Relaxed crystal structures

LaSi3N5 (P212121), relaxed in r2SCAN:
{"group": "P2_12_12_1", "cell": {"a": 4.814, "b": 7.849, "c": 11.309}, "sites": [["La", "4a", 0.0033, 0.0592, 0.1686], ["Si", "4a", 0.0092, 0.1624, 0.8404], ["Si", "4a", 0.0195, 0.2936, 0.5834], ["Si", "4a", 0.0184, 0.4675, 0.0414], ["N", "4a", 0.0388, 0.3421, 0.9218], ["N", "4a", 0.1578, 0.2071, 0.7068], ["N", "4a", 0.1674, 0.3896, 0.1667], ["N", "4a", 0.1793, 0.9826, 0.9082], ["N", "4a", 0.1962, 0.6517, 0.9925]]}

Ba2LaAlO5 (Fmmm), relaxed in r2SCAN:
{"group": "Fmmm", "cell": {"a": 9.894, "b": 10.236, "c": 11.252}, "sites": [["La", "8g", 0.1826, 0, 0], ["Ba", "8h", 0, 0.3231, 0], ["Ba", "8f", 0.25, 0.25, 0.25], ["Al", "8i", 0, 0, 0.2523], ["O", "8e", 0.25, 0.25, 0], ["O", "16n", 0.1425, 0, 0.3498], ["O", "16m", 0, 0.1282, 0.1482]]}

Sr2LaAlO5 (Ima2), relaxed in r2SCAN:
{"group": "Ima2", "cell": {"a": 11.115, "b": 6.834, "c": 6.831}, "sites": [["Sr", "4a", 0, 0, 0], ["Al", "4a", 0, 0, 0.5027], ["La", "4b", 0.25, 0.174, 0.6838], ["Sr", "4b", 0.25, 0.8208, 0.3278], ["O", "4b", 0.25, 0.0178, 1.0043], ["O", "8c", 0.0986, 0.3528, 0.8635], ["O", "8c", 0.1039, 0.6304, 0.1447]]}

Sr2LaAlO5 (Pna21), relaxed in r2SCAN:
{"group": "Pna2_1", "cell": {"a": 11.071, "b": 6.889, "c": 6.892}, "sites": [["Sr", "4a", 0.001, 0.0676, 0], ["Sr", "4a", 0.2414, 0.2425, 0.3213], ["La", "4a", 0.0015, 0.5726, 0.1361], ["Al", "4a", 0.25, 0.2488, 0.8216], ["O", "4a", 0.0282, 0.7294, 0.8197], ["O", "4a", 0.1458, 0.1453, 0.659], ["O", "4a", 0.1464, 0.9031, 0.2071], ["O", "4a", 0.1501, 0.5809, 0.4317], ["O", "4a", 0.151, 0.3671, 0.9842]]}

Cs3LaOBr4 (Cmmm), relaxed in r2SCAN:
{"group": "Cmmm", "cell": {"a": 5.932, "b": 75.173, "c": 5.931}, "sites": [["Cs", "2a", 0, 0, 0], ["Cs", "2c", 0.5, 0, 0.5], ["Br", "4i", 0, 0.4707, 0], ["Br", "4j", 0, 0.0293, 0.5], ["Cs", "4i", 0, 0.0582, 0], ["Cs", "4j", 0, 0.4411, 0.5], ["Br", "4i", 0, 0.4122, 0], ["Br", "4j", 0, 0.0878, 0.5], ["Cs", "4i", 0, 0.1154, 0], ["Cs", "4j", 0, 0.3809, 0.5], ["Br", "4i", 0, 0.3535, 0], ["Br", "4j", 0, 0.1465, 0.5], ["Cs", "4i", 0, 0.1696, 0], ["Br", "4i", 0, 0.2867, 0], ["Br", "4j", 0, 0.2132, 0.5], ["La", "4i", 0, 0.2346, 0], ["La", "4j", 0, 0.2657, 0.5], ["O", "8m", 0.25, 0.25, 0.2502]]}

Na3LaOBr4 (P4/nmm), relaxed in r2SCAN:
{"group": "P4/nmm", "origin": 1, "cell": {"a": 4.152, "c": 26.176}, "sites": [["O", "2a", 0, 0, 0], ["La", "2c", 0, 0.5, 0.0457], ["Br", "2c", 0, 0.5, 0.8956], ["Br", "2c", 0, 0.5, 0.212], ["Na", "2c", 0, 0.5, 0.7821], ["Na", "2c", 0, 0.5, 0.3274], ["Br", "2c", 0, 0.5, 0.6706], ["Br", "2c", 0, 0.5, 0.4426], ["Na", "2c", 0, 0.5, 0.5566]]}

Ba2LaGaO5 (Ima2), relaxed in r2SCAN:
{"group": "Ima2", "cell": {"a": 11.545, "b": 7.153, "c": 7.09}, "sites": [["Ba", "4a", 0, 0, 0], ["Ba", "4b", 0.25, 0.1732, 0.3306], ["La", "4b", 0.25, 0.6778, 0.196], ["Ga", "4a", 0, 0, 0.5035], ["O", "4b", 0.25, 0.5352, 0.5078], ["O", "8c", 0.0976, 0.6534, 0.8614], ["O", "8c", 0.1102, 0.1143, 0.6509]]}

BaSrLaGaO5 (Ima2), no spin, relaxed in r2SCAN:
{"group": "Ima2", "cell": {"a": 11.374, "b": 7.111, "c": 7.033}, "sites": [["Sr", "4a", 0, 0, 0], ["Ba", "4b", 0.25, 0.1728, 0.3541], ["La", "4b", 0.25, 0.6804, 0.216], ["Ga", "4a", 0, 0, 0.5264], ["O", "4b", 0.25, 0.5287, 0.5337], ["O", "8c", 0.093, 0.6638, 0.8868], ["O", "8c", 0.111, 0.1068, 0.6818]]}

Cs3LaOBr4 (Immm), relaxed in r2SCAN:
{"group": "Immm", "cell": {"a": 4.211, "b": 12.126, "c": 74.738}, "sites": [["Cs", "2a", 0, 0, 0], ["Cs", "2d", 0.5, 0, 0.5], ["Br", "4h", 0, 0.2498, 0.5], ["Cs", "8l", 0, 0.2503, 0.0414], ["Br", "4j", 0.5, 0, 0.0413], ["Br", "4i", 0, 0, 0.4586], ["Cs", "4i", 0, 0, 0.0824], ["Cs", "4j", 0.5, 0, 0.4172], ["Br", "8l", 0, 0.2493, 0.4172], ["Cs", "8l", 0, 0.2509, 0.1244], ["Br", "4j", 0.5, 0, 0.1233], ["Br", "4i", 0, 0, 0.3754], ["Cs", "4i", 0, 0, 0.1631], ["Cs", "4j", 0.5, 0, 0.3346], ["Br", "8l", 0, 0.2518, 0.3343], ["Br", "4i", 0, 0, 0.2121], ["Br", "8l", 0, 0.3388, 0.2127], ["La", "4i", 0, 0, 0.2653], ["La", "8l", 0, 0.3312, 0.2666], ["O", "4j", 0.5, 0, 0.2491], ["O", "8l", 0, 0.1676, 0.2494]]}

Ba2LaInO5 (Pna21), relaxed in r2SCAN:
{"group": "Pna2_1", "cell": {"a": 12.088, "b": 7.269, "c": 7.297}, "sites": [["Ba", "4a", 0.0033, 0.064, 0], ["Ba", "4a", 0.2548, 0.2451, 0.344], ["La", "4a", 0.0082, 0.4477, 0.6201], ["In", "4a", 0.2501, 0.238, 0.8309], ["O", "4a", 0.0328, 0.2885, 0.3186], ["O", "4a", 0.1132, 0.8205, 0.1866], ["O", "4a", 0.1613, 0.0565, 0.6738], ["O", "4a", 0.1184, 0.399, 0.9147], ["O", "4a", 0.1773, 0.5882, 0.5377]]}

K2LaO(AsO4) (Ima2), relaxed in r2SCAN:
{"group": "Ima2", "cell": {"a": 11.162, "b": 7.42, "c": 7.201}, "sites": [["K", "4a", 0, 0, 0], ["K", "4b", 0.25, 0.1819, 0.2924], ["La", "4b", 0.25, 0.6802, 0.2192], ["As", "4a", 0, 0, 0.486], ["O", "4b", 0.25, 0.58, 0.517], ["O", "8c", 0.0648, 0.6597, 0.8514], ["O", "8c", 0.1129, 0.0801, 0.6199]]}

K2LaO(AsO4) (Pna21), relaxed in r2SCAN:
{"group": "Pna2_1", "cell": {"a": 10.988, "b": 7.467, "c": 7.273}, "sites": [["K", "4a", 0.0153, 0.0564, 0], ["K", "4a", 0.2465, 0.7407, 0.2233], ["La", "4a", 0.0212, 0.4394, 0.4473], ["As", "4a", 0.2468, 0.2283, 0.2111], ["O", "4a", 0.0084, 0.3314, 0.7461], ["O", "4a", 0.1131, 0.7875, 0.7889], ["O", "4a", 0.1582, 0.1542, 0.3851], ["O", "4a", 0.1637, 0.3993, 0.1225], ["O", "4a", 0.2296, 0.5683, 0.549]]}

Ba2LaGaO5 (Pbcm), relaxed in r2SCAN:
{"group": "Pbcm", "cell": {"a": 7.177, "b": 7.075, "c": 11.531}, "sites": [["Ba", "4c", 0.7507, 0.25, 0], ["Ga", "4c", 0.2669, 0.25, 0], ["Ba", "4d", 0.9281, 0.5794, 0.25], ["La", "4d", 0.4305, 0.4371, 0.25], ["O", "4d", 0.2761, 0.7584, 0.25], ["O", "8e", 0.409, 0.1166, 0.1069], ["O", "8e", 0.1362, 0.4007, 0.1017]]}

Ba2LaGaO5 (Ama2), relaxed in r2SCAN:
{"group": "Ama2", "cell": {"a": 11.538, "b": 10.087, "c": 10.069}, "sites": [["Ba", "4a", 0, 0, 0], ["Ba", "4a", 0, 0, 0.5007], ["Ga", "8c", -0.0003, 0.2584, 0.2511], ["La", "4b", 0.25, 0.245, 0.4365], ["La", "4b", 0.25, 0.0651, 0.7559], ["Ba", "4b", 0.25, 0.9242, 0.2544], ["Ba", "4b", 0.25, 0.7461, 0.5782], ["O", "4b", 0.25, 0.0145, 0.5155], ["O", "4b", 0.25, 0.4781, 0.4901], ["O", "8c", 0.1059, 0.8968, 0.7538], ["O", "8c", 0.099, 0.2432, 0.6042], ["O", "8c", 0.1014, 0.1184, 0.2681], ["O", "8c", 0.1097, 0.7258, 0.3826]]}
